Relaxed crystal structures

RbH2AsO4 (Fdd2), relaxed in r2SCAN:
{"group": "Fdd2", "cell": {"a": 11.013, "b": 11.179, "c": 7.45}, "sites": [["Rb", "8a", 0, 0, 0.52], ["As", "8a", 0, 0, 0.0006], ["O", "16b", 0.1197, -0.0327, 0.1439], ["O", "16b", 0.0329, 0.122, -0.117], ["H", "16b", 0.1834, 0.0345, 0.1389]]}

CoO(OH) (Pmn21), relaxed in r2SCAN:
{"group": "Pmn2_1", "cell": {"a": 2.84, "b": 9.273, "c": 4.129}, "sites": [["Co", "2a", 0, 0.1271, 0.998], ["Co", "2a", 0, 0.6234, 0.0055], ["O", "2a", 0, 0.3026, 0.2421], ["O", "2a", 0, 0.4483, 0.7619], ["O", "2a", 0, 0.8012, 0.2426], ["O", "2a", 0, 0.9479, 0.7605], ["H", "2a", 0, 0.371, 0.0228], ["H", "2a", 0, 0.8803, 0.9773]]}
